Relaxed structures from a DFT study of Me-amd adsorbed on Ru/Si-terminated CsCl-type RuSi(110)

They can include metastable forms and reference structures, such as a clean host or a free molecule. Learned potentials proposed many of the starting structures, and made any amorphous part.

A slab (C4H9N2Ru32Si32), relaxed in rev-vdW-DF2 with the first 32 atoms held:
79
Lattice="10.1525 0 0 -3.3842 9.5719 0 0 0 25" pbc="T T F"
Ru 0.846 1.196 6
Si 3.384 1.196 6
Ru 5.922 1.196 6
Si 8.46 1.196 6
Si 0 3.59 6
Ru 2.538 3.59 6
Si 5.076 3.59 6
Ru 7.614 3.59 6
Ru -0.846 5.982 6
Si 1.692 5.982 6
Ru 4.23 5.982 6
Si 6.768 5.982 6
Si -1.692 8.375 6
Ru 0.846 8.375 6
Si 3.384 8.375 6
Ru 5.922 8.375 6
Si 0 0 8.072
Ru 2.538 0 8.072
Si 5.076 0 8.072
Ru 7.614 0 8.072
Ru -0.846 2.393 8.072
Si 1.692 2.393 8.072
Ru 4.23 2.393 8.072
Si 6.768 2.393 8.072
Si -1.692 4.786 8.072
Ru 0.846 4.786 8.072
Si 3.384 4.786 8.072
Ru 5.922 4.786 8.072
Ru -2.538 7.179 8.072
Si 0 7.179 8.072
Ru 2.538 7.179 8.072
Si 5.076 7.179 8.072
Ru 0.85 1.198 10.089
Ru 5.919 1.194 10.088
Ru 2.501 3.615 10.116
Ru 7.616 3.593 10.088
Ru -0.809 5.957 10.119
Ru 4.194 6.009 10.116
Ru 0.883 8.349 10.119
Ru 5.922 8.371 10.089
Si 3.384 1.196 10.175
Si 8.46 1.197 10.157
Si -0.006 3.581 10.203
Si 5.083 3.585 10.185
Si 1.691 5.983 10.228
Si 6.769 5.983 10.175
Si -1.697 8.379 10.188
Si 3.39 8.384 10.203
Ru 2.546 0.015 12.126
Ru 7.63 0.024 12.116
Ru 4.222 2.378 12.123
Ru 9.289 2.37 12.116
Ru 5.934 4.799 12.123
Ru 7.603 7.167 12.126
Si 5.077 0.003 12.242
Si 1.691 2.389 12.242
Si 3.439 4.747 12.201
Si 8.458 4.785 12.242
Si -0.051 7.215 12.216
Si 5.079 7.182 12.243
Si 6.751 2.405 12.275
Ru 0.87 4.818 12.26
Ru 2.516 7.145 12.26
Si -3.368 9.561 12.273
N 1.067 4.988 14.352
N 2.421 6.904 14.352
H -0.42 3.528 14.579
H 3.299 8.794 14.579
C 1.836 5.88 14.991
C 0.402 3.963 15.161
C 3.165 7.873 15.16
H 1.091 3.136 15.416
H 4.175 7.5 15.415
H -0.024 4.376 16.088
H 2.634 8.136 16.089
C 2.078 5.709 16.478
H 2.048 4.652 16.76
H 3.059 6.099 16.764
H 1.317 6.239 17.075

A slab (C4H9N2Ru32Si32), relaxed in rev-vdW-DF2 with the first 32 atoms held:
79
Lattice="10.1525 0 0 -3.3842 9.5719 0 0 0 25" pbc="T T F"
Ru 0.846 1.196 6
Si 3.384 1.196 6
Ru 5.922 1.196 6
Si 8.46 1.196 6
Si 0 3.59 6
Ru 2.538 3.59 6
Si 5.076 3.59 6
Ru 7.614 3.59 6
Ru -0.846 5.982 6
Si 1.692 5.982 6
Ru 4.23 5.982 6
Si 6.768 5.982 6
Si -1.692 8.375 6
Ru 0.846 8.375 6
Si 3.384 8.375 6
Ru 5.922 8.375 6
Si 0 0 8.072
Ru 2.538 0 8.072
Si 5.076 0 8.072
Ru 7.614 0 8.072
Ru -0.846 2.393 8.072
Si 1.692 2.393 8.072
Ru 4.23 2.393 8.072
Si 6.768 2.393 8.072
Si -1.692 4.786 8.072
Ru 0.846 4.786 8.072
Si 3.384 4.786 8.072
Ru 5.922 4.786 8.072
Ru -2.538 7.179 8.072
Si 0 7.179 8.072
Ru 2.538 7.179 8.072
Si 5.076 7.179 8.072
Ru 0.846 1.2 10.1
Ru 5.925 1.189 10.082
Ru 2.531 3.579 10.086
Ru 7.62 3.593 10.09
Ru -0.91 6.02 10.128
Ru 4.219 5.961 10.051
Ru 0.851 8.367 10.091
Ru 5.964 8.374 10.08
Si 3.382 1.198 10.172
Si 8.461 1.197 10.18
Si 0.001 3.584 10.183
Si 5.071 3.585 10.171
Si 1.699 5.978 10.167
Si 6.725 5.992 10.225
Si -1.701 8.383 10.212
Si 3.415 8.357 10.188
Ru 2.56 0.008 12.125
Ru -0.845 2.394 12.138
Ru 4.227 2.384 12.116
Ru 0.84 4.8 12.107
Ru 5.9 4.753 12.127
Ru 2.578 7.159 12.121
Ru 4.24 9.568 12.119
Si 10.142 0.004 12.22
Si 8.458 4.769 12.218
Si 0.041 7.195 12.195
Si 5.089 0.002 12.258
Si 1.697 2.412 12.285
Si 6.764 2.374 12.282
Si 3.388 4.791 12.265
Ru 7.555 7.182 12.292
Si 5.082 7.191 12.724
N 7.512 7.167 14.444
H 3.122 7.045 14.648
N 5.195 7.227 14.554
H -0.659 6.508 14.651
C -1.364 7.182 15.156
C 6.405 7.277 15.159
H -0.919 8.194 15.15
C 3.962 7.239 15.338
H 3.773 8.219 15.808
H 3.955 6.447 16.103
H -1.456 6.835 16.194
C 6.458 7.495 16.653
H 7.23 8.231 16.909
H 5.502 7.862 17.035
H 6.696 6.559 17.182

A slab (C4H9N2Ru32Si32), relaxed in rev-vdW-DF2 with the first 32 atoms held:
79
Lattice="10.1525 0 0 -3.3842 9.5719 0 0 0 25" pbc="T T F"
Ru 0.846 1.196 6
Si 3.384 1.196 6
Ru 5.922 1.196 6
Si 8.46 1.196 6
Si 0 3.59 6
Ru 2.538 3.59 6
Si 5.076 3.59 6
Ru 7.614 3.59 6
Ru -0.846 5.982 6
Si 1.692 5.982 6
Ru 4.23 5.982 6
Si 6.768 5.982 6
Si -1.692 8.375 6
Ru 0.846 8.375 6
Si 3.384 8.375 6
Ru 5.922 8.375 6
Si 0 0 8.072
Ru 2.538 0 8.072
Si 5.076 0 8.072
Ru 7.614 0 8.072
Ru -0.846 2.393 8.072
Si 1.692 2.393 8.072
Ru 4.23 2.393 8.072
Si 6.768 2.393 8.072
Si -1.692 4.786 8.072
Ru 0.846 4.786 8.072
Si 3.384 4.786 8.072
Ru 5.922 4.786 8.072
Ru -2.538 7.179 8.072
Si 0 7.179 8.072
Ru 2.538 7.179 8.072
Si 5.076 7.179 8.072
Ru 0.837 1.198 10.091
Ru 5.915 1.186 10.086
Ru 2.53 3.589 10.082
Ru 7.598 3.571 10.051
Ru -0.861 6.022 10.08
Ru 4.232 5.988 10.09
Ru 5.979 8.327 10.128
Ru 0.849 8.376 10.1
Si 3.386 1.195 10.172
Si 8.454 1.201 10.167
Si -0.028 3.612 10.188
Si 5.074 3.583 10.171
Si 6.792 5.945 10.225
Si 1.693 5.984 10.18
Si -1.682 8.37 10.212
Si 3.379 8.374 10.183
Ru 2.539 0.024 12.125
Ru 7.63 -0.001 12.107
Ru 4.223 2.388 12.116
Ru 9.274 2.425 12.12
Ru 0.84 4.794 12.118
Ru 5.899 4.754 12.127
Ru 2.539 7.181 12.138
Si 0.001 0.044 12.194
Si 0.008 7.171 12.219
Si 5.062 7.171 12.219
Si 5.093 0.012 12.285
Si 1.69 2.406 12.258
Si 6.772 2.399 12.264
Si 3.368 4.776 12.282
Ru -2.514 7.125 12.292
Si -1.683 4.796 12.723
N 7.646 7.081 14.444
H 8.982 2.898 14.647
N -1.682 4.915 14.553
H 6.37 8.733 14.656
H -2.102 9.047 15.141
C -2.032 6.075 15.158
C -2.91 8.293 15.156
C -1.261 3.755 15.336
H -0.272 3.901 15.801
H 8.15 3.489 16.105
H 6.954 8.094 16.197
C -1.836 6.199 16.651
H -1.392 7.17 16.902
H -1.173 5.417 17.03
H 7.358 6.118 17.186

A slab (C4H9N2Ru32Si32), relaxed in rev-vdW-DF2 with the first 32 atoms held:
79
Lattice="10.1525 0 0 -3.3842 9.5719 0 0 0 25" pbc="T T F"
Ru 0.846 1.196 6
Si 3.384 1.196 6
Ru 5.922 1.196 6
Si 8.46 1.196 6
Si 0 3.59 6
Ru 2.538 3.59 6
Si 5.076 3.59 6
Ru 7.614 3.59 6
Ru -0.846 5.982 6
Si 1.692 5.982 6
Ru 4.23 5.982 6
Si 6.768 5.982 6
Si -1.692 8.375 6
Ru 0.846 8.375 6
Si 3.384 8.375 6
Ru 5.922 8.375 6
Si 0 0 8.072
Ru 2.538 0 8.072
Si 5.076 0 8.072
Ru 7.614 0 8.072
Ru -0.846 2.393 8.072
Si 1.692 2.393 8.072
Ru 4.23 2.393 8.072
Si 6.768 2.393 8.072
Si -1.692 4.786 8.072
Ru 0.846 4.786 8.072
Si 3.384 4.786 8.072
Ru 5.922 4.786 8.072
Ru -2.538 7.179 8.072
Si 0 7.179 8.072
Ru 2.538 7.179 8.072
Si 5.076 7.179 8.072
Ru 0.839 1.196 10.082
Ru 5.906 1.179 10.051
Ru 2.54 3.596 10.09
Ru 7.599 3.629 10.08
Ru 4.287 5.935 10.128
Ru -0.843 5.983 10.1
Ru 0.839 8.365 10.086
Ru 5.913 8.377 10.091
Si 3.382 1.19 10.171
Si 8.433 1.219 10.188
Si 0.001 3.591 10.18
Si 5.099 3.552 10.225
Si 1.687 5.982 10.183
Si 6.779 5.977 10.212
Si -1.69 8.374 10.172
Si 3.378 8.38 10.167
Ru 7.582 0.032 12.121
Ru 4.207 2.361 12.127
Ru 9.301 2.401 12.118
Ru 0.847 4.788 12.138
Ru -2.538 7.203 12.125
Ru 2.554 7.178 12.107
Ru -0.853 9.566 12.116
Si -1.685 4.778 12.219
Si 3.369 4.778 12.218
Si 5.078 7.224 12.195
Si -0.002 0.013 12.258
Si 5.081 0.006 12.266
Si 1.677 2.383 12.282
Ru 5.945 4.731 12.292
Si 0.017 7.191 12.285
Si 6.779 2.404 12.724
N 5.946 4.686 14.443
N 6.787 2.526 14.553
H 4.657 6.33 14.649
H 7.307 0.512 14.652
C 6.431 3.685 15.157
C 5.526 5.891 15.158
H 6.329 6.651 15.161
C 7.22 1.372 15.338
H 8.213 1.524 15.793
H 6.487 1.107 16.115
H 5.222 5.682 16.193
C 6.633 3.813 16.649
H 7.049 4.796 16.899
H 7.321 3.05 17.022
H 5.68 3.702 17.19

A slab (C4H9N2Ru32Si32), relaxed in rev-vdW-DF2 with the first 32 atoms held:
79
Lattice="10.1525 0 0 -3.3842 9.5719 0 0 0 25" pbc="T T F"
Ru 0.846 1.196 6
Si 3.384 1.196 6
Ru 5.922 1.196 6
Si 8.46 1.196 6
Si 0 3.59 6
Ru 2.538 3.59 6
Si 5.076 3.59 6
Ru 7.614 3.59 6
Ru -0.846 5.982 6
Si 1.692 5.982 6
Ru 4.23 5.982 6
Si 6.768 5.982 6
Si -1.692 8.375 6
Ru 0.846 8.375 6
Si 3.384 8.375 6
Ru 5.922 8.375 6
Si 0 0 8.072
Ru 2.538 0 8.072
Si 5.076 0 8.072
Ru 7.614 0 8.072
Ru -0.846 2.393 8.072
Si 1.692 2.393 8.072
Ru 4.23 2.393 8.072
Si 6.768 2.393 8.072
Si -1.692 4.786 8.072
Ru 0.846 4.786 8.072
Si 3.384 4.786 8.072
Ru 5.922 4.786 8.072
Ru -2.538 7.179 8.072
Si 0 7.179 8.072
Ru 2.538 7.179 8.072
Si 5.076 7.179 8.072
Ru 0.849 1.202 10.09
Ru 5.91 1.236 10.077
Ru 2.598 3.538 10.131
Ru 7.619 3.591 10.1
Ru -0.853 5.972 10.086
Ru 4.219 5.984 10.09
Ru 0.83 8.357 10.052
Ru 5.913 8.376 10.084
Si 3.411 1.16 10.225
Si 8.463 1.196 10.183
Si -0.005 3.586 10.183
Si 5.087 3.584 10.211
Si 1.686 5.986 10.168
Si 6.771 5.984 10.17
Si -1.694 8.371 10.17
Si 3.355 8.398 10.189
Ru 7.598 0.006 12.123
Ru -0.842 2.392 12.138
Ru 0.857 4.781 12.108
Ru 5.922 4.817 12.12
Ru 2.504 7.211 12.122
Ru 7.609 7.178 12.115
Ru -0.869 9.545 12.127
Si 1.688 2.384 12.23
Si 6.786 2.386 12.219
Si 3.374 4.826 12.193
Ru 4.272 2.344 12.294
Si -1.682 4.796 12.287
Si 0.001 7.18 12.256
Si 5.074 7.195 12.258
Si 6.745 9.562 12.284
Si 5.07 0.003 12.732
N 4.361 2.324 14.442
N 4.949 0.086 14.564
H 2.169 7.666 14.632
H 4.979 4.313 14.712
H 3.231 4.053 14.883
C 4.218 3.616 15.107
C 4.639 1.257 15.172
C 1.883 8.462 15.341
H 1.015 8.095 15.912
H 2.739 8.621 16.016
H 4.342 3.567 16.196
C 4.634 1.307 16.682
H 4.625 0.303 17.113
H 3.75 1.84 17.053
H 5.528 1.827 17.059

A slab (C4H9N2Ru32Si32), relaxed in rev-vdW-DF2 with the first 32 atoms held:
79
Lattice="10.1525 0 0 -3.3842 9.5719 0 0 0 25" pbc="T T F"
Ru 0.846 1.196 6
Si 3.384 1.196 6
Ru 5.922 1.196 6
Si 8.46 1.196 6
Si 0 3.59 6
Ru 2.538 3.59 6
Si 5.076 3.59 6
Ru 7.614 3.59 6
Ru -0.846 5.982 6
Si 1.692 5.982 6
Ru 4.23 5.982 6
Si 6.768 5.982 6
Si -1.692 8.375 6
Ru 0.846 8.375 6
Si 3.384 8.375 6
Ru 5.922 8.375 6
Si 0 0 8.072
Ru 2.538 0 8.072
Si 5.076 0 8.072
Ru 7.614 0 8.072
Ru -0.846 2.393 8.072
Si 1.692 2.393 8.072
Ru 4.23 2.393 8.072
Si 6.768 2.393 8.072
Si -1.692 4.786 8.072
Ru 0.846 4.786 8.072
Si 3.384 4.786 8.072
Ru 5.922 4.786 8.072
Ru -2.538 7.179 8.072
Si 0 7.179 8.072
Ru 2.538 7.179 8.072
Si 5.076 7.179 8.072
Ru 0.831 1.236 10.08
Ru 5.924 1.203 10.09
Ru 7.671 3.541 10.128
Ru 2.541 3.59 10.1
Ru -0.855 5.984 10.091
Ru 4.223 5.972 10.086
Ru 0.838 8.375 10.082
Ru 5.906 8.357 10.051
Si 3.385 1.197 10.18
Si 8.484 1.159 10.225
Si 0.01 3.584 10.212
Si 5.071 3.588 10.183
Si 1.694 5.981 10.172
Si 6.762 5.987 10.167
Si -1.72 8.398 10.188
Si 3.382 8.369 10.171
Ru 2.531 0.008 12.119
Ru 4.231 2.394 12.138
Ru 0.846 4.81 12.125
Ru 5.938 4.785 12.107
Ru 2.53 7.173 12.116
Ru 7.582 7.21 12.121
Ru 4.206 9.54 12.127
Si 1.699 2.385 12.22
Si 6.753 2.385 12.219
Si -1.691 4.83 12.194
Ru -0.823 2.338 12.292
Si 3.401 4.797 12.285
Si -0.002 7.192 12.258
Si 5.08 7.184 12.264
Si 1.676 9.561 12.282
Si 0.009 0.01 12.725
N 9.333 2.294 14.443
N 0 0.126 14.555
H 7.284 7.682 14.646
H 8.06 3.95 14.654
H -0.411 4.26 15.137
C -0.354 1.285 15.16
C -1.22 3.508 15.154
C -2.97 8.536 15.338
H -1.988 8.682 15.817
H 6.431 8.264 16.095
H 8.644 3.312 16.196
C -0.172 1.405 16.654
H 0.287 2.368 16.911
H 0.471 0.611 17.043
H 9.014 1.343 17.178
